Relaxed structures from a DFT study of randomly placed interstitial O atoms in Ta (Im-3m); 12.0 per 100 lattice sites

They can include metastable forms, forms that only their symmetry keeps from distorting, and reference structures, such as a clean host or a free molecule. Many lattices were held, and may come from another functional. Learned potentials proposed many of the starting structures, and made any amorphous part.

A periodic cell (24 O and 200 Ta atoms), relaxed in PBEsol with the lattice free:
224
Lattice="-3.3653 -6.5543 -13.281 3.3923 -13.1255 6.6424 -15.159 -1.6182 4.9741" pbc="T T T"
Ta -5.081 -8.162 -11.645
Ta -6.716 -9.845 -9.966
Ta -3.42 -9.801 -10.022
Ta -3.469 -6.531 -10.018
Ta -6.764 -6.571 -9.945
Ta -1.615 -14.8 -8.668
Ta -15.091 -8.185 -8.67
Ta -11.703 -8.197 -8.724
Ta -8.389 -11.47 -8.309
Ta -1.728 -11.459 -8.342
Ta -5.038 -11.445 -8.316
Ta -8.379 -8.22 -8.342
Ta -5.106 -8.197 -8.288
Ta -2.1 -8.22 -8.266
Ta -5.094 -4.903 -8.263
Ta -13.247 -6.602 -6.758
Ta -6.627 -16.365 -6.701
Ta -3.335 -16.307 -6.677
O -1.745 -14.652 -6.689
Ta -3.32 -13.109 -6.667
Ta -6.638 -13.049 -6.703
Ta -13.525 -12.627 -6.671
Ta -13.401 -9.764 -6.658
Ta -10.089 -9.786 -6.661
Ta -16.817 -9.729 -6.657
O -11.672 -8.219 -6.705
Ta -10.088 -6.619 -6.692
Ta -0.004 -19.629 -6.595
Ta -10.033 -13.064 -6.641
Ta -3.474 -9.882 -6.611
Ta -6.755 -9.796 -6.647
O -15.028 -8.074 -6.643
Ta -6.768 -6.556 -6.61
Ta -3.494 -6.578 -6.586
Ta -8.299 -18.015 -5.083
Ta -7.978 -14.751 -5.063
Ta -15.148 -14.669 -5.123
Ta -12.064 -14.67 -5.107
Ta -4.995 -18.009 -5.009
Ta -2.002 -17.995 -4.981
O 0.027 -18.016 -4.975
Ta -4.99 -14.717 -4.956
Ta -11.702 -11.476 -4.952
Ta -1.764 -11.451 -5.008
Ta -8.276 -11.378 -5.048
Ta -5.042 -11.428 -4.979
Ta -15.26 -11.334 -4.957
Ta -5.112 -8.194 -4.961
Ta -1.763 -8.249 -4.983
Ta -5.11 -4.968 -4.951
Ta -1.711 -5.02 -4.979
O -10.036 -14.718 -4.94
Ta -8.421 -8.163 -4.914
Ta -8.402 -4.974 -4.904
Ta -1.712 -14.8 -4.689
Ta -11.705 -8.157 -4.674
Ta -15.047 -8.281 -4.646
Ta 0.024 -13.049 -3.699
Ta -9.999 -19.658 -3.523
Ta -6.584 -19.652 -3.408
Ta -13.504 -16.367 -3.406
Ta -9.974 -16.387 -3.408
O -11.741 -13.179 -3.44
Ta -13.809 -13.045 -3.381
Ta -9.664 -13.035 -3.447
Ta -0.051 -9.889 -3.402
Ta 0.06 -16.454 -3.335
Ta -6.605 -16.433 -3.327
Ta -6.613 -13.035 -3.309
Ta -3.392 -13.041 -3.291
Ta -10.025 -9.843 -3.287
Ta -6.72 -9.769 -3.292
Ta -3.386 -9.81 -3.302
Ta -16.908 -6.873 -3.272
Ta -6.764 -6.572 -3.253
Ta -3.393 -6.624 -3.285
Ta -6.794 -3.324 -3.254
Ta -3.395 -16.391 -3.234
O -15.218 -9.868 -3.222
Ta -13.169 -9.888 -3.244
Ta -13.45 -6.519 -3.198
Ta -10.149 -6.501 -3.208
O -11.778 -4.876 -3.25
Ta -3.352 -3.704 -3.25
O -9.994 -14.657 -2.075
Ta -11.718 -17.989 -1.997
Ta -1.618 -14.708 -1.884
Ta -8.333 -18.079 -1.777
Ta -12.07 -14.787 -1.824
Ta -4.948 -18.086 -1.676
Ta -15.122 -18.042 -1.655
Ta -15.232 -14.796 -1.702
O -0.049 -13.022 -1.663
Ta -11.746 -11.567 -1.736
Ta -1.67 -11.499 -1.66
Ta -15.249 -11.439 -1.686
Ta -8.338 -11.38 -1.689
Ta -1.663 -8.236 -1.68
Ta -7.999 -14.814 -1.609
Ta -4.957 -14.724 -1.6
Ta -4.97 -11.38 -1.619
Ta -15.177 -8.271 -1.592
Ta -11.837 -8.228 -1.567
Ta -5.006 -8.232 -1.62
Ta -8.477 -8.145 -1.589
Ta -8.462 -4.964 -1.585
Ta -5.044 -4.983 -1.606
Ta -1.658 -4.969 -1.603
Ta -15.25 -4.912 -1.582
Ta -1.744 -1.626 -1.616
Ta -11.933 -4.836 -1.274
Ta -10.039 -13.253 -0.412
Ta -13.499 -16.373 -0.051
Ta -13.468 -13.085 -0.102
Ta 0.089 -6.449 -0.05
Ta -13.155 -19.666 -0.009
O -11.418 -18.383 -0.012
Ta -6.58 -16.766 -0.01
Ta -10.122 -16.509 -0.043
Ta 0.046 -16.443 0.03
O -6.611 -14.749 0.034
Ta -6.652 -12.735 0.03
Ta -13.517 -9.901 -0.003
Ta -10.19 -9.914 -0.031
Ta 0.018 -9.936 -0.018
Ta -6.775 -9.801 0.039
Ta -3.284 -9.831 0.039
Ta -3.31 -6.576 0.037
O -8.469 -6.511 0.007
Ta -6.664 -3.359 -0.035
Ta -3.325 -3.327 0.034
Ta -10.101 -3.231 0.025
Ta -0.005 -3.221 0.028
Ta -3.288 -16.381 0.076
O -1.848 -14.709 0.125
Ta -3.331 -13.089 0.091
Ta -13.593 -6.583 0.11
Ta -6.431 -6.604 0.077
Ta -10.522 -6.531 0.069
Ta -0.066 -13.164 0.369
Ta -8.402 -18.077 1.402
Ta -11.737 -14.756 1.579
Ta -8.396 -14.788 1.601
O -10.091 -13.13 1.579
Ta -8.509 -11.559 1.628
Ta -11.782 -11.534 1.631
Ta -15.233 -8.205 1.624
Ta -8.937 -8.118 1.6
O -3.088 -8.103 1.601
Ta -1.143 -8.117 1.59
Ta -8.443 -4.944 1.619
Ta -8.041 -1.671 1.574
Ta -5.015 -1.657 1.592
Ta -5.065 -14.748 1.712
Ta -1.704 -11.47 1.68
Ta -5.031 -11.39 1.734
Ta -11.923 -8.293 1.75
O -6.964 -8.139 1.674
Ta -15.247 -4.928 1.695
Ta -11.934 -4.864 1.724
Ta -4.965 -4.948 1.708
Ta -1.611 -4.875 1.653
Ta 1.649 -14.794 1.792
Ta -5.004 -8.273 1.825
Ta -11.813 -18.01 1.943
Ta -1.625 -14.823 2.104
O 1.761 -9.808 3.171
Ta -10.082 -3.251 3.161
Ta -10.079 -16.372 3.341
Ta -6.765 -16.438 3.336
Ta -13.573 -16.033 3.337
Ta -13.496 -13.095 3.302
Ta -6.725 -13.119 3.333
Ta -13.856 -9.87 3.291
O -11.85 -9.856 3.335
Ta -7.087 -9.725 3.268
Ta -3.048 -9.722 3.286
Ta -13.532 -6.511 3.325
Ta -3.262 -6.525 3.336
Ta 0.103 -6.46 3.304
Ta -13.601 -3.265 3.344
Ta -6.627 -3.348 3.272
O -13.38 -17.994 3.436
Ta -3.385 -13.086 3.384
Ta 0.025 -12.799 3.399
Ta -9.86 -9.9 3.374
Ta -0.233 -9.849 3.356
Ta -6.788 -6.539 3.358
Ta -10.202 -6.445 3.377
O 0.024 -14.817 3.501
O -5.072 -9.862 3.456
Ta -10.116 -13.177 3.601
Ta -11.813 -11.476 4.898
Ta -11.847 -4.8 4.946
Ta -8.372 -4.839 4.93
Ta -11.852 -14.771 5.029
Ta -8.398 -14.797 4.996
Ta -5.008 -14.768 4.955
Ta -8.305 -11.533 4.994
Ta -5.053 -11.407 4.95
Ta -1.725 -11.449 5.043
Ta 1.731 -11.423 5.008
Ta -11.78 -8.164 4.951
Ta -5.035 -8.155 4.969
Ta -1.609 -8.081 5.01
Ta -1.629 -14.797 5.067
Ta -8.492 -8.092 5.059
Ta -10.058 -10.123 6.529
Ta -10.082 -13.154 6.559
Ta -6.663 -13.154 6.606
Ta -3.307 -13.096 6.578
Ta 0 -13.093 6.629
Ta -13.393 -9.839 6.576
O -10.171 -8.094 6.599
Ta -13.465 -6.435 6.59
Ta -10.265 -16.382 6.697
Ta -13.421 -13.059 6.668
Ta -6.71 -9.771 6.662
O -6.683 -14.751 8.181
Ta -8.34 -11.485 8.248
Ta -8.723 -14.773 8.284
Ta -11.405 -11.537 8.28
Ta -11.805 -14.748 8.351
Ta -10.093 -13.123 9.972

A periodic cell (24 O and 200 Ta atoms), relaxed in PBEsol with the lattice free:
224
Lattice="-0.0133 -6.5839 -13.4229 -13.2788 -6.6151 3.3579 -6.6062 13.1635 -6.7157" pbc="T T T"
O -6.611 6.69 -18.516
Ta -8.188 5.041 -18.449
Ta -13.182 0.059 -16.803
Ta -6.577 0.329 -16.791
Ta -13.126 3.384 -16.798
Ta -9.884 3.392 -16.792
O -11.483 4.962 -16.783
Ta -16.477 0.046 -16.727
Ta -6.661 3.369 -16.732
Ta -6.584 6.763 -16.503
Ta -5.076 -1.655 -15.196
O -11.669 -3.262 -15.094
Ta -8.255 -1.691 -15.135
Ta -18.217 -1.562 -15.103
Ta -14.895 -1.534 -15.118
Ta -11.477 -1.275 -15.112
O -9.893 0.069 -15.07
Ta -18.26 1.678 -15.141
Ta -14.845 1.667 -15.145
Ta -11.479 1.715 -15.103
Ta -4.946 1.718 -15.122
Ta -8.302 1.41 -15.023
O -8.079 3.372 -15.025
Ta -8.291 5.359 -15.016
Ta -11.481 4.967 -14.782
Ta -13.236 3.301 -13.709
Ta -3.287 -6.499 -13.467
Ta -6.689 -3.39 -13.521
Ta -3.407 -3.288 -13.481
Ta -16.533 -3.236 -13.477
Ta -13.24 -2.931 -13.476
Ta -16.508 0.12 -13.453
Ta -3.364 0.063 -13.481
Ta -16.531 3.317 -13.456
O -13.328 -4.967 -13.408
Ta -10.015 -3.302 -13.445
Ta -6.573 0.021 -13.419
Ta -13.233 0.099 -13.391
Ta -6.558 3.423 -13.413
O -4.926 5.039 -13.42
Ta -6.496 6.661 -13.359
Ta -10.096 -6.684 -13.333
Ta -9.798 3.342 -13.349
Ta -9.939 6.715 -13.34
Ta -9.934 0.058 -13.033
Ta -4.877 -8.163 -12.072
Ta -18.188 -1.56 -12.093
Ta -8.292 -1.747 -11.863
Ta -4.957 -1.684 -11.892
Ta -15.135 -8.298 -11.761
Ta -8.303 -8.249 -11.816
Ta -11.729 -5.018 -11.797
Ta -8.362 -5.012 -11.83
Ta -14.927 -4.941 -11.826
Ta -5.004 -4.946 -11.847
Ta -1.672 -4.948 -11.754
Ta -1.752 -1.582 -11.771
Ta -14.918 -1.518 -11.772
Ta -14.911 4.929 -11.787
Ta -11.652 -1.6 -11.704
Ta -18.148 1.717 -11.719
Ta -14.854 1.738 -11.697
Ta -8.184 1.717 -11.705
Ta -4.962 1.727 -11.701
Ta -11.614 1.778 -11.662
O -13.269 3.322 -11.679
Ta -11.58 4.971 -11.708
Ta -8.259 5.079 -11.717
Ta -8.285 8.287 -11.736
Ta -11.753 -8.337 -11.622
Ta -4.809 4.979 -11.386
Ta -16.625 -3.227 -10.375
Ta -6.645 -3.381 -10.259
Ta -6.62 -6.584 -10.173
Ta -10.051 -3.386 -10.225
Ta -6.588 -0.326 -10.229
Ta -13.712 -9.924 -10.088
Ta -9.658 -9.866 -10.065
Ta -13.388 -6.622 -10.093
Ta -10.004 -6.628 -10.13
Ta -3.347 -6.533 -10.108
Ta -13.334 -3.277 -10.119
Ta -3.348 -3.282 -10.149
Ta -10.002 0.019 -10.126
Ta -3.339 0.014 -10.118
Ta -16.57 3.269 -10.068
Ta -9.889 3.309 -10.064
O -11.693 -9.932 -10.032
Ta -16.548 0.02 -10.05
Ta -13.287 0.05 -9.999
O -6.625 1.674 -10.033
Ta -6.635 3.673 -9.99
Ta -9.903 6.625 -10.038
Ta -6.569 6.666 -10.009
Ta -6.58 9.869 -10.032
Ta -3.273 3.267 -9.669
Ta -13.241 3.368 -9.669
Ta -13.231 6.479 -9.69
Ta -8.345 -1.725 -8.846
Ta -8.342 -4.991 -8.623
Ta -8.3 -8.198 -8.471
Ta -11.706 -5.015 -8.526
Ta -5.005 -4.93 -8.534
Ta -11.712 -1.667 -8.462
Ta -5.035 -1.666 -8.505
Ta -1.653 -1.645 -8.494
Ta -8.298 1.558 -8.474
O -6.527 11.499 -8.519
Ta -11.661 -8.282 -8.435
Ta -15.006 -4.904 -8.434
Ta -1.652 -4.835 -8.39
Ta -5.082 1.61 -8.37
Ta -18.225 4.838 -8.393
O -16.546 -3.272 -8.34
Ta -14.914 -1.66 -8.316
Ta -18.197 1.629 -8.335
Ta -14.903 1.594 -8.306
Ta -11.56 1.604 -8.332
Ta -15.248 4.917 -8.275
Ta -11.178 4.898 -8.271
Ta -8.294 5.013 -8.329
Ta -11.509 8.153 -8.297
Ta -8.171 8.219 -8.324
O -13.214 4.931 -8.171
Ta -4.95 4.957 -8.222
Ta -9.984 -3.332 -7.164
Ta -3.394 -3.282 -7.105
Ta -6.654 -6.53 -7.041
Ta -9.996 -6.624 -6.854
Ta -6.705 -3.317 -6.856
Ta -13.289 -6.644 -6.775
O -8.339 -1.745 -6.808
Ta -9.974 -0.121 -6.782
Ta -3.426 -0.111 -6.803
Ta -13.288 -9.841 -6.733
Ta -13.269 -3.4 -6.742
Ta -6.758 -0.152 -6.746
Ta -13.236 -0.027 -6.655
Ta -16.53 3.198 -6.659
Ta -7.041 3.217 -6.688
Ta -3.038 3.236 -6.731
Ta -9.804 9.848 -6.675
Ta -6.541 9.909 -6.709
Ta -16.494 0.011 -6.58
Ta -9.92 3.169 -6.622
O -5.046 3.241 -6.642
Ta -13.194 3.285 -6.605
Ta -16.522 6.543 -6.556
Ta -13.155 6.539 -6.615
Ta -9.827 6.6 -6.629
Ta -6.558 6.639 -6.639
Ta -8.326 -4.974 -5.374
Ta -11.602 -8.248 -5.089
Ta -14.894 -5.112 -5.054
Ta -11.548 -5.032 -5.108
O -9.94 -3.424 -5.133
O -3.414 -3.33 -5.106
Ta -5.038 -1.758 -5.065
Ta -1.753 -1.752 -5.072
Ta -5.073 1.546 -5.146
Ta -8.17 8.337 -5.058
O -6.633 -6.496 -4.995
Ta -5.02 -4.973 -5.049
Ta -11.628 -1.788 -5.015
Ta -14.784 -1.687 -4.959
Ta -8.407 1.449 -5.023
Ta -2.071 1.453 -5.033
Ta -18.163 1.605 -4.971
Ta -11.588 1.572 -5.008
Ta -14.896 1.665 -4.985
Ta -17.811 4.874 -4.982
Ta -11.533 4.907 -4.992
Ta -5.007 4.863 -5.022
Ta -14.785 8.246 -4.98
Ta -11.491 8.281 -5.027
Ta -4.89 8.313 -5.046
Ta -14.838 4.945 -4.943
Ta -8.223 4.883 -4.937
Ta -8.386 -1.816 -4.776
Ta -9.842 6.644 -3.693
O -13.184 -1.8 -3.474
Ta -13.273 -9.882 -3.366
Ta -13.274 -6.762 -3.374
Ta -9.862 -6.636 -3.415
Ta -3.446 -0.078 -3.425
Ta -13.317 0.219 -3.358
Ta -6.733 2.853 -3.368
Ta -3.444 3.228 -3.375
O -6.673 4.884 -3.359
Ta -3.366 6.581 -3.37
O -8.107 -5.179 -3.318
Ta -13.267 -3.784 -3.266
Ta -6.67 -3.41 -3.251
Ta -6.722 -0.161 -3.312
Ta -10.056 -0.112 -3.337
Ta -16.541 -0.027 -3.308
Ta -10.008 3.216 -3.29
Ta -16.478 3.279 -3.259
Ta -13.204 3.304 -3.316
Ta -10.018 -3.434 -3.088
Ta -3.325 -3.424 -3.109
Ta -1.783 1.593 -1.774
Ta -11.757 -1.765 -1.732
O -6.698 -1.763 -1.73
Ta -15.022 -1.739 -1.653
Ta -1.916 -1.65 -1.723
Ta -4.702 -1.645 -1.678
Ta -8.428 1.502 -1.656
Ta -5.049 1.549 -1.716
Ta -11.326 -5.191 -1.605
O -13.336 -5.134 -1.592
Ta -8.693 -1.738 -1.562
Ta -11.699 1.299 -1.573
Ta -14.923 1.635 -1.608
Ta -8.319 -4.921 -1.298
Ta -13.298 -6.703 -0.064
Ta -6.695 -0.043 -0.075
Ta -13.41 -3.465 -0.024
Ta -6.3 -3.304 -0.015
Ta -13.392 -0.422 0.04
Ta -10.362 -3.356 0.126
O -8.329 -3.299 0.113
Ta -11.656 -4.968 1.777
Ta -13.267 -6.684 3

A periodic cell (24 O and 200 Ta atoms), relaxed in PBEsol with the lattice free:
224
Lattice="0.0144 -6.529 13.3944 0.0054 -13.1043 -6.7197 16.7401 -0.0133 0.0118" pbc="T T T"
Ta 3.356 -12.907 -6.341
Ta 8.361 -11.425 -5.165
Ta 1.354 -11.369 -5.14
Ta 11.769 -11.39 -5.124
Ta 15.068 -11.416 -5.133
Ta 5.338 -11.333 -5.077
O 3.35 -11.586 -4.696
Ta 10.122 -13.077 -3.689
Ta 16.665 -9.77 -3.648
O 11.725 -9.82 -3.467
O 15.045 -14.286 -3.351
Ta 13.412 -13.026 -3.396
Ta 3.281 -9.888 -3.368
Ta 6.764 -9.836 -3.35
Ta 9.721 -9.828 -3.446
Ta 2.954 -13.125 -3.299
O 5.003 -13.091 -3.269
Ta 7.046 -13.063 -3.323
Ta 16.696 -13.055 -3.338
Ta 13.72 -9.735 -3.289
Ta 0.014 -6.465 -3.306
Ta 3.378 -6.531 -3.257
Ta 13.393 -6.544 -3.293
O 6.757 -11.431 -1.799
Ta 5.036 -14.711 -1.712
Ta 11.743 -14.685 -1.659
Ta 4.71 -11.523 -1.719
Ta 11.772 -11.429 -1.703
O 0.102 -9.792 -1.651
Ta 5.006 -8.246 -1.673
Ta 11.373 -8.209 -1.726
Ta 8.345 -8.148 -1.666
O 6.801 -6.596 -1.678
Ta 1.784 -4.914 -1.668
Ta 8.358 -4.922 -1.689
Ta 11.588 -4.925 -1.709
Ta 1.606 -14.743 -1.605
Ta 8.484 -14.743 -1.623
O 10.218 -13.089 -1.64
Ta 8.75 -11.565 -1.625
Ta 1.571 -11.409 -1.613
Ta 15.095 -11.421 -1.586
Ta 1.722 -8.222 -1.638
Ta 15.42 -8.189 -1.584
O 13.401 -8.1 -1.634
Ta 5.17 -5.225 -1.608
Ta 15.063 -4.924 -1.611
O 5.098 -3.228 -1.586
Ta 15.013 -14.7 -1.386
Ta 6.712 -9.936 -0.286
Ta 6.71 -13.104 -0.058
Ta 0.363 -3.215 -0.106
Ta 3.292 -13.153 -0.038
Ta 13.401 -13.011 0.039
Ta 3.37 -9.907 -0.005
Ta 10.023 -9.866 0.049
Ta 3.411 -6.586 0.019
Ta 13.345 -6.569 -0.014
Ta 0.196 -6.517 0.036
Ta 9.933 -6.536 0.029
Ta 13.049 -3.365 -0.029
Ta 6.689 -3.257 0.036
O 15.074 -3.322 0.004
Ta 3.489 -3.128 0.021
Ta 10.086 -16.372 0.06
Ta 16.716 -13.099 0.066
Ta 13.401 -9.808 0.062
Ta 9.984 -3.275 0.3
Ta 10.149 -13.198 0.376
Ta 0.023 -9.936 0.357
Ta 6.702 -6.6 0.352
Ta 15.084 -1.729 1.457
Ta 15.074 -14.767 1.648
Ta 1.641 -14.747 1.587
Ta 5.036 -14.727 1.564
Ta 5.064 -11.478 1.614
O 1.749 -6.553 1.591
Ta 15.148 -5.013 1.607
Ta 1.827 -4.557 1.632
Ta 11.749 -1.596 1.626
Ta 8.061 -14.756 1.684
Ta 12.137 -14.78 1.733
Ta 1.724 -11.551 1.716
Ta 8.348 -11.468 1.718
Ta 11.742 -11.437 1.73
O 6.695 -9.87 1.709
Ta 1.776 -8.558 1.713
Ta 5.067 -8.298 1.685
Ta 8.299 -8.297 1.741
O 13.354 -8.224 1.669
Ta 15.393 -8.167 1.717
Ta 11.627 -4.997 1.748
Ta 5.06 -4.833 1.698
Ta 1.636 -1.568 1.671
Ta 8.346 -1.637 1.692
O 10.103 -14.803 1.785
Ta 15.028 -11.475 1.777
Ta 11.327 -8.166 1.762
Ta 8.292 -4.883 1.761
Ta 5.094 -1.517 1.802
Ta 3.343 -6.557 3.007
O 15.062 -3.535 3.072
Ta 3.329 -16.391 3.17
Ta 3.357 -13.067 3.216
Ta 6.683 -16.41 3.289
Ta 10.087 -16.371 3.316
Ta 16.726 -16.429 3.265
Ta 6.711 -13.064 3.327
Ta 16.696 -13.083 3.33
Ta 13.679 -6.631 3.283
Ta 0.125 -6.522 3.334
Ta 13.465 -16.449 3.364
Ta 10.095 -13.146 3.391
Ta 13.443 -13.048 3.423
Ta 0.028 -9.875 3.437
Ta 3.434 -9.892 3.387
Ta 13.405 -9.786 3.36
O 11.643 -6.613 3.409
Ta 6.658 -6.538 3.406
Ta 0.284 -3.279 3.41
Ta 10.028 -3.273 3.39
Ta 13.087 -3.34 3.372
Ta 3.404 -3.177 3.37
Ta 6.71 -3.205 3.394
Ta 9.977 -9.884 3.453
Ta 9.615 -6.525 3.464
Ta 6.68 -9.855 3.727
Ta 1.674 -14.714 4.595
Ta 4.992 -14.722 4.599
Ta 8.342 -17.968 4.928
Ta 15.138 -17.997 4.926
Ta 1.706 -17.957 4.955
Ta 11.747 -18.048 5.004
Ta 5.002 -17.9 4.987
Ta 11.764 -14.758 5.033
Ta 8.377 -14.746 4.974
Ta 15.078 -14.711 4.985
Ta 1.655 -11.485 4.983
Ta 5.011 -11.505 5.004
Ta 1.697 -8.173 5.015
Ta 11.688 -8.182 5.011
O 3.445 -6.493 4.972
Ta 11.676 -4.983 5.025
Ta 1.778 -4.946 5.007
Ta 4.995 -4.883 5.035
Ta 15.108 -4.92 4.957
Ta 8.408 -11.513 5.085
Ta 11.751 -11.435 5.063
Ta 15.063 -11.446 5.072
Ta 15.155 -8.193 5.055
Ta 4.99 -8.124 5.066
Ta 8.293 -4.831 5.12
Ta 8.313 -8.189 5.158
Ta 3.34 -9.846 6.393
O 11.737 -19.574 6.617
Ta 10.045 -16.355 6.606
Ta 6.662 -16.255 6.581
Ta 13.444 -16.32 6.633
Ta 0.03 -16.228 6.579
Ta 3.333 -16.19 6.571
O 1.629 -14.664 6.624
O 5.037 -14.681 6.626
Ta 3.334 -13.079 6.643
Ta 10.074 -13.108 6.639
Ta 6.752 -19.592 6.671
Ta 0.058 -13.059 6.68
Ta 6.628 -13.104 6.668
Ta 13.419 -13.064 6.708
Ta 6.675 -9.831 6.711
Ta 10.071 -9.817 6.702
Ta 13.412 -9.808 6.709
Ta 16.744 -9.839 6.695
Ta 13.428 -6.584 6.665
Ta 16.744 -6.574 6.689
Ta 6.675 -6.52 6.743
Ta 10.037 -6.519 6.718
Ta 13.402 -3.362 6.669
Ta 3.349 -3.28 6.678
Ta 6.668 -3.265 6.676
Ta 16.732 -3.332 6.652
Ta 3.337 -6.557 6.969
Ta 8.371 -14.705 8.235
Ta 15.083 -14.589 8.319
Ta 11.767 -11.49 8.318
Ta 8.369 -11.438 8.257
Ta 11.768 -8.161 8.332
Ta 8.327 -8.136 8.345
Ta 15.077 -4.978 8.338
Ta 1.614 -4.904 8.32
Ta 5.053 -4.875 8.335
Ta 11.727 -14.709 8.363
Ta 1.72 -11.434 8.4
Ta 4.956 -11.409 8.358
Ta 15.084 -11.423 8.403
O 3.279 -9.856 8.406
Ta 1.669 -8.252 8.376
Ta 5.046 -8.214 8.395
Ta 15.097 -8.219 8.397
Ta 8.367 -4.896 8.372
Ta 11.767 -4.941 8.383
Ta 4.989 -14.742 8.644
Ta 1.722 -14.63 8.657
Ta 6.736 -13.072 9.692
Ta 10.044 -9.806 9.665
Ta 3.34 -6.49 9.755
Ta 9.988 -13.059 9.956
Ta 13.365 -9.855 10.044
Ta 6.698 -9.795 10.039
Ta 0.012 -6.554 9.99
Ta 13.429 -6.581 10.034
Ta 6.691 -6.495 10.015
Ta 10.035 -6.522 10.021
Ta 0.057 -9.811 10.08
Ta 3.491 -9.785 10.38
O 9.921 -9.857 11.676
Ta 8.355 -8.204 11.654
Ta 11.667 -8.168 11.683
Ta 15.117 -8.238 11.678
Ta 1.765 -8.049 11.682
Ta 4.999 -7.76 11.779
O 3.329 -6.397 11.775
Ta 9.733 -6.546 13.321
Ta 13.722 -6.515 13.32
Ta 16.748 -6.513 13.32
